Relaxed structures: amorphous Al75Mg19La6 oxide

A learned potential made each cell by melting and quenching, and DFT then relaxed it at 0 K.

A cell of the glass, with its volume free (Al31La3Mg8O59), relaxed in r2SCAN+rVV10:
101
Lattice="10.4455 0 0 0 10.4455 0 0 0 10.4455" pbc="T T T"
O 5.54 7.867 0.009
Al 9.967 7.724 0.201
Al 7.537 0.431 0.263
O 9.063 1.332 0.375
O 6.203 1.677 0.477
O 7.735 3.859 0.525
Al 0.784 5.148 0.668
O 3.07 8.494 0.822
O 1.071 0.947 0.888
O 3.057 2.681 0.961
O 10.213 3.636 1.06
O 9.749 6.146 1.353
Al 10.252 1.962 1.617
Al 8.429 5.019 1.597
O 7.003 6.223 1.559
O 10.435 8.65 1.648
O 7.397 10.051 1.827
Al 2.556 1.124 1.923
Al 1.72 8.709 1.89
O 4.259 0.523 2.073
Al 5.45 1.79 2.1
O 1.963 5.145 2.068
La 5.188 8.748 2.316
Al 3.054 3.734 2.542
O 4.801 3.308 2.68
O 2.056 10.115 2.932
Al 8.03 0.617 3.148
O 9.378 1.763 3.087
O 1.956 2.359 3.171
O 8.177 4.941 3.33
O 1.865 7.73 3.35
Al 6.549 5.937 3.382
O 4.808 6.756 3.373
O 6.592 1.592 3.513
La 9.39 7.583 3.469
Al 1.951 6.02 3.728
O 3.062 4.59 4.211
O 7.181 7.43 4.21
Mg 5.67 3.118 4.451
O 0.333 5.758 4.528
Al 1.656 9.324 4.502
O 8.447 10.012 4.483
La 9.584 3.685 4.679
O 5.917 4.956 4.704
Al 1.953 1.926 4.895
O 5.591 9.631 4.855
Al 4.454 5.916 4.961
O 0.907 0.559 5.152
O 0.166 8.618 5.158
O 3.681 1.715 5.339
O 2.762 6.449 5.52
Al 4.25 0.022 5.613
Al 6.347 8.113 5.601
Mg 7.014 0.411 5.722
O 2.976 9.33 5.671
Al 9.749 10.411 5.658
O 1.328 3.219 5.899
Al 2.397 4.686 6.021
O 8.666 1.574 6.089
O 6.164 2.536 6.316
Mg 0.364 6.904 6.311
O 5.143 7.022 6.309
O 4.017 4.256 6.713
O 8.49 4.324 6.69
Al 4.451 2.471 6.947
Mg 3.357 7.828 6.944
O 7.098 8.978 6.941
Al 7.761 2.755 7.065
O 4.901 0.569 7.176
O 1.269 5.309 7.282
O 9.663 9.749 7.275
O 9.107 7.108 7.405
O 1.507 7.782 7.724
Mg 5.053 5.441 8.034
Al 8.499 5.579 8.031
Mg 0.681 3.654 8.101
Al 0.68 9.229 8.111
Al 8.477 8.728 8.253
Mg 5.842 9.639 8.286
O 3.427 2.32 8.43
Mg 3.332 0.408 8.477
O 1.524 0.18 8.617
O 4.024 9.067 8.559
Al 1.803 6.186 8.736
O 7.546 2.698 8.79
O 6.859 5.779 8.785
O 3.556 6.525 8.796
O 10.296 2.183 8.926
O 9.588 4.701 9.112
O 7.445 10.002 9.235
O 10.152 9.262 9.608
O 4.941 4.077 9.66
O 1.893 4.482 9.681
Al 0.214 0.658 9.753
Al 3.309 3.401 9.832
Al 9.088 3.137 9.869
O 8.365 7.598 9.877
Al 3.902 7.913 9.851
Al 6.402 3.232 10.036
O 0.957 6.753 10.165
Al 6.883 6.774 10.292

A cell of the glass, with its volume free (Al32La2Mg8O59), relaxed in r2SCAN+rVV10:
101
Lattice="10.5545 0 0 0 10.5545 0 0 0 10.5545" pbc="T T T"
Al 3.322 3.232 0.058
O 6.001 7.973 0.126
Mg 9.847 0.057 0.198
O 2.589 4.816 0.325
O 0.175 7.333 0.455
O 8.044 6.416 0.591
Al 6.467 9.539 0.841
Al 6.245 6.502 1.11
O 6.619 3.416 1.269
Mg 8.546 2.965 1.432
O 2.495 7.875 1.385
Al 3.487 9.344 1.351
O 9.806 4.494 1.549
O 0.479 0.388 1.678
Al 2.101 1.486 1.738
O 3.765 2.681 1.688
Mg 3.135 5.906 1.936
O 5.051 5.537 1.975
O 5.107 9.592 2.014
Al 8.892 5.913 2.057
Al 0.811 7.547 2.214
O 7.73 9.832 2.255
O 2.97 0.097 2.413
Al 5.335 3 2.468
O 9.552 7.534 2.576
O 6.784 7.144 2.741
O 6.001 1.361 2.958
O 8.857 1.845 3.042
O 1.376 5.997 2.998
Al 8.053 8.299 3.107
Al 10.411 1.029 3.164
Al 4.524 0.324 3.342
O 1.257 2.203 3.253
Al 7.548 0.716 3.365
O 8.483 5.346 3.681
Al 5.408 5.819 3.69
O 1.349 8.329 3.803
O 5.448 3.963 3.947
O 3.8 6.456 3.969
O 3.879 1.791 4.188
La 0.03 4.44 4.173
O 10.072 10.37 4.429
Al 2.278 6.962 4.543
Al 2.225 2.082 4.845
O 8.311 8.131 4.865
O 4.783 9.944 4.927
O 7.529 0.087 5.035
Al 0.986 9.512 4.997
Al 8.035 6.353 5.079
O 6.285 6.237 5.199
O 2.059 0.302 5.328
Al 4.834 2.971 5.34
O 0.65 2.75 5.647
O 3.111 3.478 5.66
Al 8.897 9.608 5.672
O 1.465 5.894 5.78
Al 6.054 0.04 6.02
O 2.773 8.313 6.007
Al 3.414 10.003 6.068
O 9.178 5.746 6.226
O 5.372 1.575 6.327
O 0.114 8.903 6.426
O 5.694 3.964 6.64
Al 2.536 4.739 6.69
Al 5.585 5.656 6.689
O 3.855 5.882 7.04
Mg 0.066 6.877 7.118
Al 0.505 2.77 7.388
Al 3.078 7.393 7.506
O 6.063 9.691 7.539
O 8.741 9.881 7.451
O 0.608 1.094 7.845
O 6.632 6.453 7.847
Al 10.458 10.044 7.844
O 3.435 10.481 7.754
Mg 5.882 2.543 7.944
O 1.701 3.947 8.002
Mg 8.293 5.255 7.977
O 9.689 3.522 8.194
O 7.483 1.392 8.258
O 1.651 7.063 8.425
O 4.334 7.987 8.581
Al 7.387 10.23 8.662
O 9.491 6.6 8.788
Al 4.62 9.767 8.889
Al 8.512 2.522 9.037
O 7.357 3.854 9.123
Mg 2.079 0.548 9.179
Al 5.681 7.038 9.177
O 0.524 9.691 9.431
O 4.726 3.037 9.565
O 5.998 10.419 9.919
La 0.561 4.973 9.966
Mg 1.709 8.228 10.033
O 8.352 9.248 10.106
O 5.582 5.632 10.164
Al 9.109 7.567 10.196
O 3.275 9.767 10.207
Al 6.05 3.978 10.256
O 9.084 1.833 10.513
O 2.034 1.994 10.542

A cell of the glass, with its volume free (Al31La3Mg8O59), relaxed in r2SCAN+rVV10:
101
Lattice="10.493 0 0 0 10.493 0 0 0 10.493" pbc="T T T"
O 6.701 6.511 0.018
Al 4.82 2.501 0.132
O 9.369 9.147 0.099
O 6.181 3.641 0.221
Al 10.121 5.199 0.158
Al 9.745 0.348 0.316
Mg 3.322 8.696 0.282
Mg 2.994 5.398 0.433
Al 0.074 7.821 0.533
O 5.259 8.972 0.702
O 1.142 6.029 0.904
O 3.581 3.686 1.143
Mg 7.976 3.05 1.338
La 1.335 2.354 1.546
O 9.946 3.948 1.567
Al 7.425 6.371 1.627
O 3.427 6.918 1.649
O 5.039 1.656 1.702
O 9.198 6.595 1.668
O 2.9 10.078 1.664
O 10.223 0.724 2.031
Mg 4.845 10.282 2.041
O 0.584 8.229 2.369
Al 1.772 6.697 2.513
Al 4.312 2.966 2.589
O 7.609 4.847 2.559
Al 9.468 5.138 2.862
O 6.275 6.943 2.851
Al 1.942 9.397 2.884
O 7.849 1.787 3.056
Al 4.391 7.423 3.165
O 8.611 9.431 3.303
Al 9.121 0.629 3.45
O 2.903 2.471 3.397
O 0.841 5.499 3.447
O 5.611 3.583 3.573
O 2.629 7.896 3.723
Al 9.786 8.205 3.731
O 5.114 9.078 3.666
Al 6.134 5.285 3.805
Mg 7.083 8.414 4.037
O 0.534 2.544 4.122
O 4.438 5.872 4.073
Al 6.587 2.231 4.152
O 1.825 10.431 4.259
O 8.646 7.04 4.396
O 5.216 1.162 4.635
Al 1.944 1.623 4.581
O 9.372 4.544 4.583
Al 0.598 4.201 4.714
O 0.229 8.604 5.151
O 9.327 0.613 5.308
Al 5.155 9.95 5.308
O 6.842 5.315 5.49
Mg 2.14 8.802 5.481
Mg 3.507 5.119 5.592
Al 8.556 5.738 5.58
O 7.245 2.69 5.725
O 6.73 9.334 5.749
O 2.707 1.862 6.11
Al 4.435 1.994 6.071
O 1.626 4.599 6.055
O 3.906 9.136 6.163
Al 10.154 9.797 6.323
Al 8.614 1.812 6.426
O 4.739 3.685 6.367
Al 6.424 4.073 6.777
O 3.554 6.593 6.884
O 5.079 0.783 7.123
O 9.778 2.808 7.236
O 9.127 5.519 7.221
O 9.054 8.854 7.297
Al 7.441 9.574 7.301
O 0.742 0.164 7.418
O 1.759 8.366 7.541
O 7.887 0.758 7.688
Al 3.551 8.345 7.67
La 1.088 6.176 7.863
La 1.492 2.416 8.084
O 7.394 3.342 8.233
O 5.922 5.281 8.164
Al 9.174 4.088 8.331
Al 4.294 5.873 8.279
Al 4.436 0.72 8.729
O 6.875 8.703 8.709
Al 1.449 9.77 8.863
O 3.34 9.845 8.862
O 2.98 5.076 9.043
Mg 8.732 8.069 9.048
Al 7.379 1.704 9.101
O 4.386 7.485 9.098
O 0.31 4.195 9.244
O 3.519 2.081 9.417
Al 6.817 4.833 9.631
O 5.828 1.196 9.68
O 9.994 6.762 9.652
Al 5.878 8.016 9.941
O 0.797 0.763 9.964
O 8.515 4.655 9.976
O 1.467 8.528 10.165
O 8.533 1.608 10.423

A cell of the glass, with its volume free (Al32La2Mg8O59), relaxed in r2SCAN+rVV10:
101
Lattice="10.4908 0 0 0 10.4908 0 0 0 10.4908" pbc="T T T"
Al 6.588 8.713 0.043
La 1.461 2.881 0.22
O 0.108 9.873 0.29
O 7.457 2.376 0.462
O 2.551 0.587 0.987
O 1.374 5.24 0.952
O 4.78 5.914 1.213
O 4.937 1.067 1.378
O 8.661 5.122 1.446
O 2.489 8.241 1.357
Al 1.479 9.739 1.364
O 9.953 2.41 1.532
Al 8.479 3.361 1.619
Mg 9.589 0.471 1.778
Al 6.526 1.644 1.832
O 6.147 8.574 1.758
O 3.01 3.005 1.851
O 7.648 0.323 2.134
Mg 3.807 4.653 2.267
Al 5.632 6.969 2.325
Al 3.418 1.335 2.507
Al 1.115 5.528 2.64
O 7.049 3.148 2.731
O 0.537 9.909 2.856
O 6.755 5.86 3.015
Al 8.532 6.171 2.984
O 10.312 6.561 3.143
Al 7.285 9.369 3.06
O 2.662 6.113 3.181
Al 3.018 8 3.162
O 8.302 7.951 3.152
O 3.427 9.899 3.324
O 1.91 1.436 3.718
O 0.76 4.268 3.77
O 4.644 7.394 3.767
Mg 10.147 8.43 3.939
O 4.504 1.595 4.093
O 4.662 4.272 4.106
Al 6.531 4.435 4.116
O 8.6 4.836 4.356
O 6.064 9.52 4.398
Al 1.837 10.225 4.375
Al 1.113 2.76 4.484
O 1.834 8.319 4.458
O 8.525 10.157 4.518
Mg 3.785 5.898 4.799
Al 4.524 10.435 4.788
Mg 10.368 5.686 5.007
O 9.962 2.288 5.157
Al 4.089 2.939 5.152
O 6.942 2.861 5.213
Al 8.612 3.402 5.364
Mg 5.907 7.681 5.407
Al 9.54 0.611 5.61
O 6.314 5.706 5.594
O 2.401 3.282 5.65
O 10.087 7.493 5.723
O 0.549 10.295 5.671
Al 7.199 10.056 5.758
O 3.135 10.272 5.898
O 5.693 0.407 6.389
O 7.376 8.492 6.527
O 3.026 5.858 6.635
Al 6.386 2.05 6.694
O 0.332 4.79 6.719
O 8.195 0.724 6.806
O 4.811 2.985 6.792
O 4.485 8.123 6.819
La 1.588 8.504 6.861
O 8.26 3.952 7.002
Al 2.024 4.414 7.008
Al 8.937 7.867 6.97
Al 7.086 5.397 7.144
O 8.548 6.317 7.684
Al 4.275 6.64 7.664
Mg 4.288 10.068 7.722
Al 9.507 4.792 7.95
O 9.932 8.845 8.028
O 5.683 5.703 8.121
O 6.66 2.047 8.415
Al 4.179 3.004 8.505
O 2.594 3.771 8.518
Mg 7.326 0.24 8.743
O 3.893 1.386 8.997
O 1.393 7.285 9.265
O 7.825 4.61 9.393
O 10.471 4.583 9.367
O 3.948 6.796 9.401
O 3.101 9.459 9.355
Al 6.791 3.242 9.627
O 5.605 9.891 9.64
O 5.148 3.902 9.786
Al 9.72 8.763 9.762
O 8.09 9.387 9.945
Al 5.274 5.756 9.981
Al 0.551 6.041 10.13
Al 2.8 7.916 10.084
Al 4.077 0.284 10.347
O 6.722 6.912 10.298
Al 8.206 5.963 10.429
O 9.576 7.062 10.37

A cell of the glass, with its volume free (Al31La3Mg8O59), relaxed in r2SCAN+rVV10:
101
Lattice="10.4928 0 0 0 10.4928 0 0 0 10.4928" pbc="T T T"
O 5.285 1.626 0.098
O 9.973 5.768 0.24
O 0.448 3.04 0.351
Al 9.663 10.19 0.359
Mg 7.475 2.481 0.577
La 7.222 7.774 0.581
O 2.068 6.974 0.692
O 3.605 4.274 0.814
O 1.017 10.135 0.816
Al 3.574 7.797 0.938
O 8.85 1.053 1.197
Al 9.986 2.294 1.612
Al 9.502 4.957 1.722
Al 5.053 1.318 1.849
O 8.627 3.464 1.833
O 8.944 9.145 1.754
La 0.264 7.741 1.906
O 5.471 3.065 2.031
Al 1.842 0.222 2.38
O 8.336 6.061 2.412
O 3.538 0.667 2.472
Al 4.148 4.18 2.477
O 0.832 1.708 2.634
Mg 6.893 4.565 2.616
O 6.27 0.444 2.688
O 3.631 7.933 2.724
O 0.365 4.618 2.873
O 5.138 5.512 2.94
O 6.461 7.952 2.935
Mg 8.164 0.071 3.064
O 1.478 9.261 3.349
Al 1.325 3.237 3.467
O 3.019 3.476 3.548
Al 5.056 7.143 3.503
Mg 8.088 7.492 3.929
Mg 4.957 0.026 4.117
O 10.138 7.308 4.176
O 8.971 1.609 4.343
O 6.857 3.823 4.364
Al 2.773 8.398 4.356
O 8.715 9.388 4.599
Mg 10.35 5.481 4.688
O 1.081 2.649 5.087
O 4.288 7.422 5.083
O 5.072 1.683 5.205
Al 8.187 2.978 5.151
Al 10.409 8.767 5.242
O 3.46 9.775 5.229
Al 10.414 1.366 5.399
Mg 3.068 2.466 5.395
Al 5.679 3.344 5.534
O 9.281 4.205 5.576
O 6.052 9.735 5.71
O 0.729 10.34 5.674
O 1.658 7.932 5.826
O 7.441 7.342 5.886
O 4.147 3.946 6.098
Al 7.856 9.104 6.146
O 0.981 5.181 6.219
Al 4.728 8.644 6.341
Al 6.162 0.904 6.5
O 7.025 2.567 6.541
Al 2.296 10.05 6.724
O 9.525 8.651 6.848
O 2.674 1.3 6.911
O 9.759 2.021 6.928
Al 10.441 3.839 6.966
Al 1.67 6.54 6.992
O 7.701 0.074 7.245
O 6.089 5.066 7.422
Al 6.867 6.654 7.4
Al 4.331 4.852 7.565
O 5.565 7.769 7.705
O 3.715 9.263 7.693
O 3.072 6.016 7.936
O 5.155 1.13 7.968
Al 8.822 1.13 8.105
O 1.198 3.39 8.244
Al 3.543 1.885 8.276
O 9.217 4.362 8.261
Al 10.356 8.514 8.35
O 1.315 9.507 8.313
Mg 7.306 3.786 8.384
O 0.408 6.784 8.353
O 4.111 3.528 8.83
O 7.918 6.723 8.826
Al 9.427 5.898 9.032
Al 4.735 8.57 9.115
O 7.579 1.781 9.202
Al 6.15 0.711 9.335
O 10.073 0.835 9.338
Al 0.811 2.136 9.384
O 2.421 1.306 9.568
O 6.171 9.541 9.73
O 9.51 8.75 9.846
Al 2.072 10.077 9.807
La 1.9 5.04 9.947
O 6.598 4.077 10.258
O 3.466 9.233 10.368
Al 4.974 3.493 10.474
O 4.954 7.269 10.47

A cell of the glass, with its volume free (Al32La2Mg8O59), relaxed in r2SCAN+rVV10:
101
Lattice="10.3033 0 0 0 10.3033 0 0 0 10.3033" pbc="T T T"
Al 0.361 0.947 0.063
O 9.466 2.271 0.18
Mg 10.272 6.411 0.512
Al 1.614 8.765 0.499
O 5.797 7.685 0.557
O 7.659 9.695 0.568
Mg 2.784 5.8 0.783
O 1.447 2.231 0.863
O 0.2 9.789 1.13
Al 6.259 0.292 1.215
O 6.9 5.082 1.188
O 2.919 9.851 1.161
Al 7.289 6.761 1.321
Al 3.043 2.684 1.361
O 10.267 4.556 1.508
O 1.643 7.29 1.553
Al 8.942 9.237 1.691
La 8.144 3.324 1.775
O 4.222 6.218 1.964
O 6.434 1.746 2.143
O 8.981 7.429 2.096
O 2.603 4.246 2.177
Al 5.009 7.784 2.27
O 5.389 9.618 2.462
O 3.893 1.809 2.658
Al 3.693 10.256 2.674
O 6.519 7.209 3.023
Al 0.904 4.169 3.069
Al 3.94 4.96 3.117
O 8.314 9.955 3.114
Al 2.042 7.134 3.344
O 3.628 8.224 3.381
Al 5.695 2.4 3.623
O 0.671 5.918 3.638
O 5.351 4.147 3.655
Al 9.378 6.641 3.696
O 9.876 3.148 3.811
O 8.33 5.306 4.091
O 2.876 0.177 4.241
O 7.538 2.421 4.241
Mg 6.931 8.813 4.169
O 1.933 3.084 4.338
O 3.044 5.856 4.325
Al 8.336 0.832 4.377
O 1.486 8.381 4.486
Mg 6.457 5.669 4.604
Al 3.078 1.811 4.83
O 9.994 0.618 5.037
O 9.232 7.958 4.958
Al 3.2 8.919 5.021
O 4.855 1.79 5.115
Al 8.48 3.782 5.054
Al 0.514 2.284 5.217
Al 0.216 9.202 5.332
O 7.203 0.034 5.4
O 6.785 7.428 5.712
O 4.85 9.351 5.743
Al 3.197 5.939 6.041
Al 5.72 0.575 6.145
O 7.061 4.172 6.081
O 1.896 1.551 6.242
O 9.726 3.243 6.312
O 4.939 5.844 6.266
O 3.273 7.69 6.407
Al 8.374 7.478 6.474
Al 5.229 7.747 6.562
O 0.746 8.924 6.979
Al 5.79 4.558 7.183
O 9.141 6.097 7.225
O 2.159 5.419 7.326
Mg 0.319 4.605 7.526
O 6.235 1.274 7.639
O 8.408 8.633 7.78
O 4.478 3.585 7.861
Al 2.091 1.442 7.98
Mg 1.954 7.61 7.976
O 3.751 0.962 8.241
O 5.62 8.022 8.225
La 8.283 2.194 8.314
Al 9.991 9.113 8.367
O 1.511 3.02 8.53
O 6.633 5.268 8.539
Al 2.97 4.3 8.796
Al 8.296 5.684 8.753
O 9.684 0.433 8.863
Al 5.131 1.978 8.929
O 9.427 4.402 9.155
Mg 7.19 8.563 9.314
O 1.743 0.255 9.354
O 4.051 5.727 9.505
Al 4.687 7.339 9.509
O 0.576 7.978 9.477
O 3.212 8.361 9.479
O 6.582 2.754 9.744
Al 3.526 10.179 9.71
O 1.567 5.046 9.863
O 8.295 6.902 10.048
Mg 5.638 4.458 10.107
O 5.134 0.466 10.182
O 3.918 3.18 10.225
Al 0.463 3.641 10.271
